Relaxed structures: P21/c As2S3(010) on Pn-3m Cu2O(110)

1 cell of As2S3(010) on 2 of Cu2O(110), with [100] along [001]; the film is strained by +4.6% and −0.4% in the plane and −1.3% along its normal. The learned potential PET-MAD placed the film on the substrate, for up to three pairs of terminations. DFT then relaxed up to 6 Å on each side of the interface, with the rest of the substrate held and the rest of the film rigid, and the same atoms of each slab alone.

The strained slab of P21/c As2S3(010) alone (16 As and 24 S atoms), relaxed in r2SCAN+rVV10:
40
Lattice="4.2398 0 0 0 11.9919 0 0 0 30.24" pbc="T T F"
S 0.073 9.039 6.604
S 0.046 3.635 6.678
As 2.832 10.633 7.317
As 2.813 2.03 7.396
S 1.919 6.323 7.528
S 4.055 0.339 8.372
As 0.697 8.026 8.546
As 0.689 4.681 8.582
S 2.199 9.611 9.233
S 2.161 3.051 9.325
S 2.286 6.574 11.341
S 2.289 0.02 11.511
As 3.775 4.964 12.079
As 3.786 1.606 12.19
S 0.433 9.311 12.32
S 2.548 3.321 13.169
As 1.672 7.596 13.3
As 1.656 10.956 13.409
S 0.172 6.013 13.979
S 0.17 0.58 14.143
S 0.123 9.022 16.096
S 0.126 3.6 16.245
As 2.874 10.637 16.829
As 2.869 2.013 16.927
S 1.978 6.288 17.074
S 4.104 0.296 17.906
As 0.745 8.006 18.055
As 0.745 4.64 18.155
S 2.243 9.591 18.732
S 2.238 3.028 18.882
S 2.354 6.546 20.917
S 2.331 11.981 21.013
As 3.85 1.573 21.691
As 3.85 4.926 21.654
S 0.48 9.266 21.909
S 2.62 3.278 22.692
As 1.739 7.566 22.855
As 1.723 10.968 22.934
S 0.219 0.563 23.635
S 0.242 5.967 23.563
